Relaxed structures from a DFT study of one Ni atom on free-standing monolayer 1H-TaS2 with two S vacancies, one in each face and as close as they can be

They can include metastable forms and reference structures, such as a clean host or a free molecule. Learned potentials proposed many of the starting structures, and made any amorphous part.

A slab (NiS30Ta16, net moment 2 μB), relaxed in rev-vdW-DF2:
47
Lattice="13.3021 0 0 -6.6511 11.52 0 0 0 17" pbc="T T F"
S -1.637 2.902 6.889
S 1.636 2.883 6.91
S 4.987 2.894 6.945
S 8.29 2.899 6.943
S 6.642 5.762 6.946
S -4.984 8.677 6.919
S 4.977 8.67 6.911
S -3.35 11.505 6.917
S 3.324 11.495 6.889
S 6.642 0.007 6.994
S -3.332 5.772 6.995
S 0 5.757 6.962
S 3.32 5.768 6.994
S 1.67 8.649 6.962
S -1.677 8.653 6.971
Ta 11.436 1.083 8.441
Ta 4.963 1.006 8.521
Ta 8.343 1.008 8.512
Ta 1.835 1.07 8.488
Ta 0.002 3.848 8.523
Ta 3.341 3.811 8.524
Ta 9.954 3.797 8.512
Ta 6.636 3.853 8.521
Ta -1.63 6.737 8.54
Ta 1.633 6.742 8.541
Ta 5.024 6.729 8.525
Ta 8.266 6.728 8.522
Ta 6.645 9.406 8.489
Ta -3.321 9.602 8.534
Ta 0.007 9.571 8.539
Ta 3.323 9.601 8.523
Ni 13.271 0.026 9.682
S 3.293 0.002 10.103
S 6.65 0.019 10.056
S -1.641 2.862 10.087
S 1.637 2.868 10.105
S 4.988 2.893 10.101
S 8.299 2.893 10.088
S -0.001 5.741 10.111
S 3.33 5.762 10.068
S 6.644 5.762 10.101
S 9.964 5.759 10.057
S -5.002 8.676 10.104
S -1.682 8.657 10.108
S 1.683 8.658 10.111
S 4.99 8.677 10.106
S 3.357 11.518 10.086
